Relaxed structures from a DFT study of an O vacancy near the interface of amorphous SiO2 on amorphous InGaZnO4

They can include metastable forms and reference structures, such as a clean host or a free molecule. Learned potentials proposed many of the starting structures, and made any amorphous part.

A periodic cell (Ga20In20O149Si35Zn20), relaxed in r2SCAN:
244
Lattice="11 0 0 0 11 0 0 0 26.3236" pbc="T T T"
Si 9.318 10.098 0.109
O 4.751 10.31 0.059
O 7.626 9.989 0.18
O 6.721 1.912 0.393
O 9.766 0.568 0.453
O 1.547 7.492 0.519
Zn 8.838 2.166 0.603
O 4.644 3.771 0.561
Zn 0.454 5.796 0.59
Ga 6.277 0.177 0.723
O 2.153 2.537 0.719
O 2.099 10.459 0.806
In 5.407 5.813 0.932
O 9.549 6.035 1
O 6.662 7.474 1.147
O 9.998 9.047 1.173
In 8.645 7.579 1.925
Ga 0.902 8.732 1.911
Zn 2.992 3.901 1.973
In 1.872 1.03 2.186
O 9.029 3.249 2.181
O 1.052 4.756 2.211
O 6.043 10.817 2.486
O 4.289 5.429 2.676
Zn 4.594 9.412 2.684
O 2.675 8.48 2.838
Ga 10.669 3.639 2.868
O 10.926 7.493 3.098
O 0.708 10.272 3.134
O 5.993 2.881 3.163
O 0.434 2.042 3.332
O 3.492 10.951 3.318
O 3.133 2.547 3.421
Zn 7.844 2.504 3.474
Zn 3.646 7.019 3.737
O 8.152 8.574 3.69
Ga 5.539 4.541 3.797
O 6.998 5.665 3.916
Zn 0.779 5.925 3.923
Zn 7.383 10.316 3.862
In 5.007 1.246 3.993
O 8.536 0.851 4.24
O 5.114 8.256 4.227
Ga 2.222 9.881 4.154
O 10.317 4.559 4.496
In 10.62 0.629 4.66
In 9.951 8.204 4.814
Zn 6.811 7.441 4.857
O 2.4 6.19 4.952
Ga 2.523 2.236 5.152
O 6.134 10.932 5.264
O 1.734 0.577 5.387
In 8.371 4.957 5.383
O 4.743 4.627 5.454
O 7.251 3.181 5.599
O 2.638 9.049 5.709
O 10.576 9.863 5.79
O 4.231 1.929 5.909
O 8.585 6.975 5.87
Zn 5.007 9.376 5.938
O 1.79 3.618 6.141
O 0.199 7.016 6.122
O 10.082 1.868 6.316
Zn 10.831 3.663 6.322
Ga 3.107 4.964 6.279
In 7.888 1.253 6.369
Ga 1.916 7.546 6.49
Ga 5.574 3.515 6.745
O 6.16 7.961 6.876
O 9.412 4.784 7.307
In 1.955 10.506 7.258
O 3.15 6.454 7.408
O 8.105 10.471 7.437
Ga 9.972 6.638 7.495
O 6.093 1.847 7.623
O 4.224 10.155 7.571
Ga 4.47 0.976 7.662
O 6.47 4.933 7.713
Zn 9.98 9.853 7.658
O 3.899 3.934 7.872
Ga 7.475 8.781 7.889
Zn 5.24 6.608 8.02
O 2.712 1.284 8.188
O 1.567 8.614 8.189
Zn 10.338 1.675 8.346
O 9.193 8.125 8.288
O 8.459 2.239 8.431
O 0.282 10.997 8.481
Ga 2.411 3.033 8.582
Ga 7.887 4.045 8.616
O 0.557 3.258 8.746
O 0.326 6.16 8.784
Ga 6.8 1.476 9.408
In 2.227 6.962 9.389
O 4.318 7.636 9.495
Ga 10.702 4.658 9.626
O 6.833 9.031 9.604
O 5.013 0.712 9.686
In 4.779 9.619 9.755
O 8.871 4.927 9.936
O 6.633 3.281 9.964
Zn 4.903 4.206 9.995
Zn 0.955 9.677 10.012
O 3.181 3.033 10.322
O 3.388 5.556 10.507
O 2.821 10.118 10.736
O 7.662 0.642 10.801
O 6.048 5.882 10.796
In 8.322 9.615 10.927
O 10.313 10.253 10.887
In 3.239 1.119 11.06
O 1.417 7.941 11.195
O 0.459 4.958 11.295
Ga 7.792 5.707 11.317
Ga 4.582 6.852 11.31
O 9.757 2.445 11.415
Zn 2.308 4.315 11.532
O 8.817 7.223 11.657
Ga 10.606 0.848 11.84
In 7.719 2.525 11.893
O 4.861 8.674 11.941
O 1.312 1.537 11.971
In 10.886 6.914 12.128
O 5.681 2.322 12.316
Zn 10.485 3.824 12.595
O 7.691 4.489 12.691
In 2.789 8.944 12.722
O 7.658 9.432 12.904
O 3.399 6.7 12.974
O 3.619 1 13.153
O 9.99 0.011 13.429
O 2.48 4.163 13.445
Ga 5.804 9.149 13.526
Si 5.152 1.43 13.585
O 10.293 5.515 13.625
Zn 8.501 7.819 13.597
O 5.993 0.041 13.699
O 10.415 8.322 13.65
O 1.41 10.028 13.799
Zn 7.966 0.121 13.894
In 5.856 4.213 13.927
Si 3.567 5.34 13.912
In 1.926 2.048 13.985
O 8.271 2.018 14.053
O 10.886 2.677 14.103
Si 10.86 9.805 14.137
O 6.576 7.583 14.325
O 4.122 9.183 14.517
O 5.234 2.392 14.838
Si 9.522 2.521 14.977
Si 9.799 5.451 15.168
O 8.673 6.642 15.374
O 9.17 4.009 15.528
O 3.378 5.699 15.499
O 6.486 5.176 15.633
Si 7.008 6.65 15.616
O 10.356 9.94 15.697
O 2.106 2.039 15.97
O 0.058 5.721 16.128
Si 4.079 9.687 16.075
O 9.825 1.509 16.202
O 5.412 10.574 16.295
O 7.928 10.791 16.438
O 2.771 10.536 16.468
Si 9.548 10.977 16.64
O 4.383 3.747 17.026
Si 3.595 5.138 17.018
O 6.649 7.432 16.986
Si 2.491 1.012 17.121
O 4.211 8.465 17.114
Si 6.54 0.197 17.24
O 6.341 1.792 17.406
Si 0.585 5.535 17.631
O 2.104 4.981 17.656
Si 4.979 2.545 17.905
Si 5.28 7.509 17.857
O 3.812 1.426 17.986
O 4.488 6.111 17.967
O 1.297 0.916 18.211
O 9.954 10.742 18.176
O 0.552 7.02 18.288
O 10.597 4.561 18.477
O 6.521 10.538 18.724
Si 10.942 0.712 19.033
O 10.097 2.076 19.256
O 5.777 8.081 19.302
O 5.356 3.129 19.381
O 2.601 8.113 19.597
Si 10.355 3.584 19.742
Si 1.15 7.4 19.724
Si 5.894 9.607 19.882
O 4.36 9.966 20.289
O 3.133 4.045 20.425
O 0.284 0.058 20.463
O 0.171 8.424 20.504
Si 4.716 3.873 20.644
O 1.33 6.048 20.579
O 0.668 3.525 20.674
O 9.125 4.113 20.683
Si 3.344 8.842 20.845
O 5.288 5.378 20.86
Si 1.781 4.593 21.087
Si 0.624 9.751 21.332
O 6.729 9.771 21.25
O 4.066 7.68 21.733
O 2.2 9.61 21.695
O 4.974 3.019 21.995
Si 5.029 6.423 22.065
Si 8.832 3.977 22.268
O 6.49 6.981 22.428
O 7.547 3.046 22.53
O 1.93 4.725 22.686
O 10.847 9.839 22.726
O 8.918 8.055 22.849
Si 6.76 10.373 22.773
O 6.08 0.841 22.856
Si 6.111 2.44 22.979
O 10.164 3.434 23.003
O 8.551 5.423 23.009
O 8.342 10.62 23.086
Si 7.869 6.896 23.222
O 4.382 5.58 23.322
Si 9.447 9.495 23.41
O 6.1 9.383 23.846
Si 2.932 5.074 23.888
O 5.769 2.897 24.503
Si 10.574 3.447 24.575
O 2.373 6.357 24.723
O 0.745 2.36 24.811
O 2.979 3.71 24.78
O 7.594 6.936 24.832
O 9.701 9.45 24.997
O 3 0.94 25.125
O 2.831 9.097 25.08
O 10.909 4.937 25.175
O 9.14 3.175 25.328
Si 2.253 2.386 25.424
In 8.71 5.276 25.636
In 6.198 8.462 25.642
Si 2.753 7.586 25.713
Si 3.151 10.49 25.895
Si 5.944 3.228 26.076
O 4.308 7.298 26.2
O 6.876 4.565 26.301

A periodic cell (Ga20In20O149Si35Zn20), relaxed in r2SCAN:
244
Lattice="11 0 0 0 11 0 0 0 26.3236" pbc="T T T"
O 4.737 10.333 0.036
Si 9.3 10.099 0.101
O 7.608 10.015 0.16
O 9.77 0.571 0.406
O 6.714 1.933 0.417
O 1.527 7.521 0.506
Zn 8.836 2.155 0.616
O 4.61 3.785 0.582
Zn 0.469 5.812 0.555
Ga 6.258 0.197 0.716
O 2.122 2.547 0.708
O 2.091 10.474 0.803
In 5.384 5.839 0.949
O 9.576 6.049 1.007
O 6.67 7.477 1.141
O 9.974 9.061 1.174
Ga 0.868 8.755 1.909
Zn 2.987 3.92 1.969
In 8.648 7.564 1.958
O 9.039 3.315 2.126
In 1.878 1.051 2.178
O 1.077 4.798 2.18
O 6.013 10.839 2.473
O 4.267 5.468 2.685
Zn 4.565 9.441 2.654
Ga 10.673 3.697 2.831
O 2.631 8.503 2.829
O 5.967 2.938 3.135
O 10.894 7.54 3.115
O 0.677 10.296 3.148
O 0.445 2.1 3.305
O 3.478 10.969 3.337
O 3.135 2.547 3.393
Zn 7.831 2.63 3.438
Zn 3.622 7.052 3.732
O 8.125 8.592 3.686
Ga 5.552 4.6 3.786
Zn 7.42 10.365 3.786
O 7.008 5.739 3.89
Zn 0.797 5.979 3.87
In 5.01 1.286 3.985
O 8.524 0.939 4.121
Ga 2.207 9.891 4.147
O 5.074 8.307 4.204
O 10.307 4.663 4.433
In 10.589 0.671 4.589
Zn 6.793 7.505 4.824
In 9.927 8.26 4.839
O 2.373 6.239 4.966
Ga 2.468 2.228 5.103
O 6.212 10.984 5.243
O 1.655 0.58 5.406
O 4.764 4.668 5.446
In 8.372 5.046 5.392
O 7.295 3.248 5.523
O 2.578 9.091 5.724
O 10.088 10.034 5.797
O 4.14 1.865 5.894
O 8.586 7.04 5.949
Zn 5.028 9.457 5.864
O 1.756 3.647 6.035
In 7.917 1.279 6.244
O 10.091 1.951 6.225
Zn 10.826 3.753 6.199
Ga 3.086 4.952 6.238
O 0.189 7.189 6.206
Ga 1.945 7.568 6.527
Ga 5.631 3.591 6.741
O 6.152 8.035 6.812
O 9.48 4.838 7.309
In 2.01 10.575 7.281
O 3.133 6.427 7.423
O 6.147 1.916 7.503
Ga 9.963 6.728 7.541
O 4.229 10.23 7.498
Ga 4.52 1.062 7.643
O 6.583 4.975 7.652
Zn 9.867 10.028 7.718
O 3.913 3.952 7.761
Zn 5.27 6.533 7.824
O 7.854 10.695 7.801
Ga 7.418 8.817 7.901
Zn 10.493 1.806 8.216
O 9.163 8.261 8.348
O 1.732 8.662 8.267
O 0.308 0.057 8.448
O 2.81 1.325 8.443
O 8.585 2.246 8.359
Ga 7.971 4.032 8.546
Ga 2.55 3.148 8.674
O 0.7 3.323 8.806
O 0.322 6.27 8.864
Ga 7.066 1.176 9.127
O 4.473 7.527 9.379
In 2.3 6.937 9.454
O 5.192 0.673 9.598
Ga 10.791 4.708 9.646
In 4.768 9.598 9.555
O 6.77 8.835 9.65
O 6.771 3.115 9.843
O 8.937 4.881 9.924
Zn 1.008 9.582 9.928
O 3.348 3.166 10.461
O 7.811 0.501 10.74
Zn 5.203 3.829 10.7
O 2.987 10.047 10.737
In 3.226 1.094 10.832
In 8.414 9.389 10.778
O 10.37 10.093 10.824
O 3.342 5.843 10.994
O 6.182 5.591 11.13
Ga 4.883 6.851 11.076
O 1.43 8.017 11.198
O 9.896 2.373 11.316
O 0.487 4.925 11.37
Ga 8.009 5.63 11.378
In 7.859 2.46 11.514
Ga 10.623 0.728 11.625
Zn 2.35 4.346 11.678
O 8.945 7.162 11.77
O 1.339 1.349 11.85
O 4.792 8.349 12.157
In 0.095 6.893 12.296
O 5.879 2.597 12.379
Zn 10.386 3.795 12.594
O 8.194 4.269 12.645
In 2.74 8.922 12.707
O 7.599 9.389 12.725
O 3.678 1.236 12.97
O 9.981 0.047 13.338
O 5.98 0.125 13.476
Zn 7.965 0.151 13.473
Si 5.178 1.55 13.487
Ga 5.802 9.205 13.502
O 2.452 4.209 13.628
O 2.071 6.933 13.646
Zn 8.548 7.943 13.614
O 10.432 5.482 13.745
O 10.447 8.388 13.705
O 1.402 10.224 13.849
In 1.787 1.519 13.913
O 10.914 2.635 14.123
Si 10.837 9.89 14.14
O 8.259 1.964 14.175
In 6.845 3.673 14.273
Si 2.526 5.603 14.346
O 4.11 9.282 14.493
O 6.772 8.04 14.675
O 5.351 2.372 14.844
O 6.219 5.457 14.925
Si 9.59 2.44 15.014
Si 9.81 5.394 15.21
O 8.644 6.521 15.414
O 9.06 3.951 15.479
Si 6.983 6.697 15.557
O 3.239 5.727 15.749
O 10.334 10.017 15.688
O 2.192 1.838 15.852
Si 4.144 9.663 16.081
O 0.073 5.529 16.201
O 9.865 1.525 16.304
O 5.422 10.636 16.269
O 2.813 10.393 16.628
O 7.939 10.805 16.576
Si 9.543 10.982 16.709
O 4.421 8.368 16.997
Si 2.511 0.929 17.119
O 4.441 3.784 17.097
O 6.63 6.921 17.113
Si 3.514 5.079 17.234
Si 6.528 0.219 17.273
O 6.346 1.827 17.431
Si 0.528 5.417 17.744
O 2.026 4.793 17.817
Si 5.299 7.383 17.918
O 3.805 1.424 17.98
Si 4.974 2.529 17.966
O 1.296 0.955 18.184
O 4.318 6.119 18.17
O 10.018 10.68 18.212
O 0.522 6.94 18.293
O 10.481 4.492 18.544
O 6.424 10.567 18.75
Si 10.987 0.673 19.061
O 10.091 1.997 19.319
O 5.827 8.066 19.291
O 5.325 3.066 19.453
O 2.553 8.083 19.581
Si 1.105 7.37 19.731
Si 10.302 3.506 19.82
Si 5.86 9.59 19.897
O 4.314 9.897 20.285
O 0.398 0.023 20.467
O 3.115 4.049 20.457
O 0.129 8.403 20.494
O 1.28 6.017 20.582
O 0.645 3.499 20.705
Si 4.687 3.825 20.714
O 9.053 4.021 20.716
Si 3.314 8.767 20.85
O 5.323 5.304 20.906
Si 1.75 4.577 21.119
O 6.693 9.768 21.256
Si 0.621 9.702 21.352
O 4.053 7.591 21.688
O 2.182 9.492 21.743
O 4.897 2.959 22.055
Si 5.035 6.372 22.089
Si 8.771 3.938 22.31
O 6.478 6.97 22.44
O 7.476 3.027 22.578
O 1.901 4.738 22.706
O 10.813 9.832 22.717
O 8.902 8.038 22.835
Si 6.733 10.349 22.791
O 6.039 0.807 22.895
Si 6.052 2.404 23.039
O 10.12 3.398 23.01
O 8.525 5.407 22.99
O 8.316 10.601 23.082
Si 7.86 6.878 23.233
O 4.369 5.55 23.34
Si 9.419 9.475 23.413
O 6.081 9.337 23.839
Si 2.909 5.078 23.912
O 5.707 2.865 24.549
Si 10.546 3.442 24.581
O 2.361 6.378 24.72
O 0.721 2.357 24.796
O 2.951 3.715 24.788
O 7.601 6.925 24.838
O 9.678 9.426 24.994
O 2.974 0.948 25.107
O 2.814 9.115 25.065
O 10.893 4.936 25.156
O 9.114 3.18 25.336
Si 2.223 2.387 25.422
In 8.693 5.269 25.691
Si 2.74 7.611 25.713
In 6.197 8.464 25.66
Si 3.136 10.505 25.886
Si 5.912 3.236 26.112
O 4.292 7.32 26.197
O 6.836 4.581 26.293

A periodic cell (Ga20In20O149Si35Zn20, charge +2), relaxed in HSE06:
244
Lattice="11 0 0 0 11 0 0 0 26.3236" pbc="T T T"
Si 9.293 10.105 0.099
O 4.72 10.301 0.094
O 7.602 9.989 0.196
O 6.731 1.927 0.415
O 9.75 0.559 0.471
O 1.563 7.504 0.5
Zn 8.835 2.162 0.617
O 4.674 3.765 0.618
Zn 0.446 5.831 0.571
Ga 6.261 0.192 0.692
O 2.172 2.505 0.751
O 2.064 10.431 0.797
In 5.408 5.811 0.865
O 9.534 6.041 1.01
O 6.665 7.458 1.1
O 10.001 9.051 1.14
Ga 0.918 8.783 1.843
Zn 3.026 3.906 1.945
In 8.627 7.612 1.861
In 1.868 1.024 2.171
O 9.092 3.246 2.197
O 1.081 4.775 2.187
O 6.027 10.875 2.462
Zn 4.571 9.47 2.586
O 4.33 5.479 2.651
O 2.687 8.519 2.795
Ga 10.721 3.66 2.86
O 10.984 7.546 3.078
O 0.71 10.31 3.118
O 6.023 2.927 3.201
O 3.475 10.995 3.301
O 0.522 2.097 3.393
O 3.176 2.592 3.41
Zn 7.869 2.553 3.461
O 8.186 8.618 3.63
Zn 3.669 7.064 3.677
Ga 5.562 4.598 3.763
Zn 0.834 5.97 3.837
Zn 7.402 10.368 3.778
In 4.998 1.292 3.942
O 7.025 5.707 3.897
Ga 2.229 9.88 4.105
O 8.57 0.885 4.211
O 5.124 8.325 4.15
O 10.37 4.605 4.481
In 10.639 0.651 4.627
Zn 6.84 7.508 4.743
In 9.985 8.23 4.758
O 2.429 6.221 4.927
Ga 2.486 2.259 5.084
O 6.174 0.016 5.208
In 8.435 5.043 5.313
O 1.729 0.602 5.383
O 4.782 4.682 5.445
O 7.337 3.265 5.594
O 2.626 9.08 5.672
O 8.629 7.038 5.837
Zn 5.048 9.46 5.817
O 10.524 9.9 5.751
O 4.193 1.972 5.855
O 0.232 7.091 6.134
O 1.83 3.623 6.182
Ga 3.124 4.978 6.216
In 7.922 1.281 6.282
O 10.113 1.892 6.292
Zn 10.844 3.694 6.268
Ga 1.96 7.567 6.456
Ga 5.66 3.577 6.677
O 6.197 8.04 6.756
In 1.949 10.542 7.204
O 9.439 4.859 7.271
O 3.182 6.445 7.377
Ga 4.442 1.07 7.536
O 6.103 1.885 7.484
Ga 10.023 6.694 7.486
O 4.234 10.238 7.452
O 8.074 10.553 7.485
Zn 9.958 9.911 7.6
O 6.504 4.982 7.682
Zn 5.282 6.622 7.76
Ga 7.489 8.81 7.809
O 3.962 3.946 7.896
O 2.716 1.304 8.223
O 1.702 8.647 8.172
Zn 10.369 1.717 8.312
O 9.195 8.168 8.276
O 8.473 2.289 8.361
O 0.293 0.001 8.455
Ga 2.41 3.078 8.511
Ga 7.97 4.109 8.497
O 0.579 3.299 8.741
O 0.409 6.204 8.797
Ga 6.807 1.482 9.199
O 4.482 7.642 9.327
In 2.344 6.991 9.364
O 6.789 9.03 9.526
In 4.742 9.694 9.498
O 5.027 0.78 9.571
Ga 10.803 4.712 9.648
O 6.633 3.283 9.851
Zn 4.883 4.16 9.863
O 8.963 4.847 9.896
Zn 0.987 9.641 9.917
O 3.137 3.125 10.311
O 7.633 0.672 10.624
O 3.555 5.692 10.667
In 8.321 9.707 10.715
O 2.965 10.11 10.679
O 10.323 10.16 10.848
In 3.199 1.138 10.883
O 6.334 5.805 10.92
Ga 4.955 6.918 10.999
O 1.489 8.018 11.064
O 9.846 2.284 11.305
O 0.455 4.955 11.387
Ga 8.074 5.651 11.356
In 7.826 2.577 11.505
Zn 2.42 4.415 11.609
Ga 10.656 0.719 11.794
O 9.094 7.08 11.801
O 1.349 1.374 11.937
O 4.761 8.375 12.087
In 0.152 6.962 12.235
O 6.042 2.584 12.532
Zn 10.386 3.737 12.528
O 8.362 4.326 12.644
O 7.603 9.439 12.635
In 2.735 8.872 12.72
O 3.745 1.309 12.938
O 2.066 6.801 13.37
Ga 5.798 9.201 13.446
O 9.955 10.988 13.413
O 6.007 0.099 13.506
Si 5.237 1.537 13.525
O 2.273 4.103 13.498
Zn 8.562 7.979 13.499
Zn 7.965 0.132 13.702
O 10.458 8.335 13.715
O 1.399 10.098 13.767
In 1.933 1.911 13.907
O 10.886 2.622 14.05
O 0.095 5.45 14.186
Si 10.868 9.831 14.173
O 8.276 2.006 14.251
In 6.832 3.615 14.33
Si 1.864 5.476 14.277
O 4.117 9.308 14.409
O 6.795 8.01 14.531
O 6.237 5.434 14.796
O 5.315 2.325 14.902
Si 9.639 2.449 15.043
O 8.668 6.462 15.155
Si 9.915 5.433 15.36
Si 7.006 6.67 15.42
O 9.206 3.976 15.506
O 2.674 5.551 15.664
O 10.341 9.968 15.712
O 2.089 1.873 15.88
Si 4.142 9.702 16.002
O 5.43 10.651 16.213
O 9.944 1.499 16.289
O 2.807 10.427 16.52
O 7.935 10.891 16.503
O 10.807 5.812 16.586
Si 9.551 10.972 16.707
O 4.416 8.386 16.863
O 4.221 3.769 17.011
O 6.628 6.914 16.963
Si 2.462 0.92 17.101
Si 3.279 5.071 17.119
Si 6.507 0.259 17.236
O 6.266 1.857 17.409
Si 5.268 7.363 17.759
Si 4.869 2.571 17.898
O 4.229 6.134 17.889
O 3.753 1.414 17.958
O 1.906 4.854 17.965
Si 0.418 5.493 18.021
O 1.259 0.857 18.17
O 9.96 10.655 18.22
O 0.424 6.976 18.631
O 10.405 4.475 18.722
O 6.44 10.55 18.685
Si 10.966 0.607 19.078
O 5.788 8.039 19.143
O 10.089 1.936 19.359
O 5.258 3.169 19.351
O 2.554 8.034 19.77
Si 5.862 9.543 19.806
Si 10.262 3.421 19.929
Si 1.124 7.329 20.019
O 4.335 9.883 20.234
O 3.066 3.91 20.526
O 0.395 10.946 20.467
Si 4.66 3.842 20.674
O 0.6 3.418 20.812
O 8.996 3.901 20.818
O 1.327 5.941 20.791
O 0.196 8.344 20.841
O 5.176 5.37 20.852
Si 3.36 8.817 20.94
Si 1.737 4.454 21.225
O 6.691 9.684 21.181
Si 0.69 9.746 21.487
O 4.134 7.693 21.817
O 2.271 9.622 21.827
O 5.018 2.99 21.991
Si 5.033 6.384 22.1
Si 8.79 3.891 22.413
O 6.528 6.869 22.423
Si 6.739 10.31 22.698
O 6.039 0.768 22.793
O 7.522 2.99 22.775
O 1.919 4.559 22.813
O 8.947 8.036 22.833
O 10.861 9.945 22.835
Si 6.064 2.353 23.028
O 8.318 10.581 22.985
O 10.16 3.377 23.08
O 8.586 5.387 23.07
Si 7.907 6.871 23.221
O 4.375 5.533 23.342
Si 9.43 9.497 23.393
O 6.113 9.334 23.803
Si 2.94 5.034 23.945
O 5.63 2.732 24.55
Si 10.599 3.454 24.633
O 2.376 6.352 24.714
O 7.631 6.95 24.826
O 0.761 2.366 24.868
O 3.01 3.716 24.895
O 9.611 9.454 24.986
O 2.991 0.925 25.143
O 2.829 9.095 25.063
O 10.921 4.955 25.188
O 9.174 3.207 25.399
Si 2.267 2.373 25.459
In 8.711 5.282 25.641
In 6.224 8.45 25.602
Si 2.761 7.585 25.689
Si 3.132 10.474 25.893
Si 5.92 3.203 26.066
O 6.828 4.567 26.164
O 4.316 7.299 26.165

A periodic cell (Ga20In20O149Si35Zn20, charge +2), relaxed in HSE06:
244
Lattice="11 0 0 0 11 0 0 0 26.3236" pbc="T T T"
Si 9.299 10.099 0.081
O 4.714 10.333 0.068
O 7.607 9.998 0.183
O 9.763 0.562 0.406
O 6.705 1.929 0.44
Zn 8.844 2.156 0.537
Zn 0.448 5.834 0.539
O 1.551 7.518 0.526
O 4.625 3.792 0.587
Ga 6.25 0.185 0.706
O 2.13 2.523 0.713
O 2.083 10.447 0.826
In 5.384 5.832 0.918
O 9.549 6.068 1.001
O 6.659 7.473 1.114
O 9.992 9.07 1.157
Zn 3.011 3.895 1.945
In 8.627 7.616 1.876
Ga 0.904 8.781 1.882
O 9.095 3.273 2.096
In 1.888 1.041 2.175
O 1.083 4.789 2.171
O 6.012 10.851 2.478
O 4.313 5.473 2.69
Zn 4.564 9.459 2.658
Ga 10.706 3.674 2.819
O 2.673 8.514 2.842
O 10.956 7.563 3.112
O 5.987 2.923 3.209
O 0.697 10.302 3.156
O 0.485 2.093 3.338
Zn 7.845 2.587 3.332
O 3.154 2.546 3.4
O 3.475 10.981 3.366
O 8.145 8.6 3.636
Zn 3.651 7.053 3.73
Ga 5.554 4.592 3.809
Zn 0.828 5.976 3.825
Zn 7.434 10.38 3.771
O 7.008 5.715 3.912
In 5.004 1.28 4.001
O 8.53 0.962 4.139
O 5.098 8.32 4.229
Ga 2.214 9.883 4.15
O 10.318 4.647 4.417
In 10.597 0.669 4.588
Zn 6.826 7.506 4.781
In 9.941 8.249 4.784
O 2.39 6.238 4.972
Ga 2.458 2.216 5.091
O 6.234 0.007 5.243
In 8.406 5.038 5.348
O 1.643 0.577 5.434
O 4.769 4.664 5.473
O 7.298 3.294 5.612
O 2.557 9.099 5.739
O 10.055 10.021 5.734
O 4.115 1.831 5.896
O 8.61 7.025 5.878
Zn 5.081 9.476 5.876
O 1.761 3.645 6.017
In 7.915 1.318 6.234
O 10.094 1.944 6.225
Zn 10.831 3.744 6.174
Ga 3.089 4.939 6.247
O 0.197 7.225 6.193
Ga 1.958 7.55 6.494
Ga 5.656 3.626 6.774
O 6.193 8.061 6.84
O 9.483 4.861 7.291
In 2.022 10.569 7.281
O 3.134 6.433 7.428
O 6.126 1.931 7.514
Ga 9.974 6.734 7.5
O 4.236 10.234 7.502
Ga 4.507 1.069 7.636
Zn 9.878 10.026 7.649
O 6.549 4.995 7.735
O 3.884 3.934 7.764
Zn 5.284 6.576 7.828
O 7.871 10.719 7.769
Ga 7.443 8.857 7.917
Zn 10.492 1.805 8.211
O 8.584 2.271 8.331
O 9.174 8.261 8.28
O 1.738 8.683 8.285
O 0.304 0.045 8.413
O 2.805 1.306 8.464
Ga 7.979 4.049 8.548
Ga 2.551 3.122 8.692
O 0.709 3.33 8.813
O 0.349 6.272 8.828
Ga 7.061 1.223 9.112
In 2.298 6.981 9.435
O 4.49 7.573 9.379
O 5.181 0.678 9.595
Ga 10.801 4.732 9.631
In 4.778 9.624 9.555
O 6.796 8.888 9.659
O 6.809 3.112 9.861
O 8.952 4.899 9.91
Zn 0.966 9.575 9.931
O 3.349 3.151 10.47
O 7.793 0.527 10.691
Zn 5.231 3.791 10.72
In 8.369 9.479 10.845
O 3.019 10.044 10.757
O 10.331 10.117 10.811
In 3.23 1.085 10.858
O 3.329 5.858 10.907
O 6.174 5.596 11.114
Ga 4.876 6.849 11.06
O 1.419 8.021 11.203
O 9.895 2.348 11.334
O 0.491 4.939 11.351
Ga 8.006 5.613 11.377
In 7.866 2.425 11.549
Ga 10.617 0.715 11.681
Zn 2.366 4.383 11.674
O 8.936 7.14 11.777
O 1.346 1.288 11.865
O 4.786 8.321 12.164
In 0.088 6.888 12.303
O 5.885 2.57 12.355
Zn 10.399 3.789 12.588
O 8.185 4.252 12.628
In 2.745 8.898 12.721
O 7.609 9.398 12.773
O 3.688 1.248 12.967
O 9.972 0.008 13.36
O 5.976 0.11 13.476
Si 5.194 1.543 13.479
Ga 5.791 9.183 13.52
O 2.494 4.253 13.599
O 2.101 6.942 13.631
Zn 8.546 7.907 13.624
Zn 7.95 0.103 13.697
O 10.456 5.469 13.738
O 10.449 8.365 13.698
O 1.397 10.183 13.834
In 1.799 1.456 13.928
O 10.941 2.607 14.095
O 8.29 1.97 14.152
Si 10.838 9.855 14.156
In 6.881 3.662 14.303
Si 2.548 5.622 14.352
O 4.103 9.275 14.482
O 6.761 8.013 14.664
O 5.393 2.366 14.823
O 6.235 5.443 14.891
Si 9.626 2.43 15
Si 9.829 5.391 15.206
O 8.644 6.503 15.37
O 9.093 3.94 15.455
Si 6.984 6.675 15.551
O 10.326 9.986 15.694
O 2.185 1.774 15.848
O 3.243 5.725 15.753
Si 4.151 9.636 16.084
O 0.075 5.547 16.202
O 9.891 1.501 16.272
O 5.426 10.613 16.257
O 7.931 10.836 16.508
O 2.82 10.352 16.629
Si 9.538 10.973 16.705
O 4.453 8.33 16.963
Si 2.502 0.881 17.13
O 4.409 3.758 17.099
O 6.647 6.885 17.102
Si 3.51 5.07 17.243
Si 6.524 0.211 17.264
O 6.316 1.81 17.434
O 2.019 4.807 17.812
Si 0.52 5.427 17.753
Si 5.32 7.359 17.911
O 3.785 1.397 17.983
Si 4.945 2.51 17.98
O 1.275 0.887 18.173
O 4.336 6.101 18.159
O 9.974 10.681 18.212
O 0.508 6.942 18.306
O 10.474 4.489 18.53
O 6.462 10.537 18.725
Si 10.965 0.657 19.063
O 10.097 1.999 19.291
O 5.851 8.054 19.269
O 5.294 3.053 19.459
O 2.547 8.073 19.578
Si 1.102 7.363 19.743
Si 10.295 3.503 19.805
Si 5.875 9.575 19.879
O 4.325 9.88 20.241
O 0.356 0.014 20.472
O 3.099 4.026 20.49
O 0.134 8.395 20.51
O 1.283 6.009 20.585
O 0.628 3.5 20.7
Si 4.673 3.815 20.726
O 9.041 4.007 20.699
Si 3.316 8.771 20.829
O 5.298 5.299 20.904
Si 1.733 4.568 21.13
O 6.685 9.768 21.246
Si 0.625 9.7 21.353
O 4.053 7.604 21.68
O 2.194 9.519 21.715
O 4.912 2.959 22.065
Si 5.014 6.372 22.078
Si 8.773 3.936 22.292
O 6.457 6.957 22.447
O 7.489 3.022 22.585
O 1.871 4.731 22.721
O 10.831 9.809 22.73
O 8.892 8.031 22.826
Si 6.743 10.352 22.774
O 6.054 0.807 22.899
Si 6.068 2.401 23.037
O 10.128 3.415 22.994
O 8.521 5.404 22.971
O 8.328 10.594 23.053
Si 7.854 6.869 23.208
O 4.339 5.557 23.33
Si 9.421 9.466 23.392
O 6.098 9.355 23.843
Si 2.893 5.065 23.909
O 5.728 2.857 24.556
Si 10.541 3.466 24.559
O 0.701 2.377 24.82
O 2.945 3.701 24.793
O 2.357 6.35 24.753
O 7.599 6.911 24.819
O 9.65 9.419 24.981
O 2.938 0.928 25.123
O 2.81 9.102 25.079
O 10.867 4.953 25.158
O 9.101 3.21 25.3
Si 2.208 2.378 25.42
In 6.212 8.446 25.622
In 8.688 5.281 25.668
Si 2.747 7.596 25.714
Si 3.122 10.49 25.895
Si 5.923 3.234 26.11
O 4.303 7.312 26.191
O 6.847 4.574 26.316
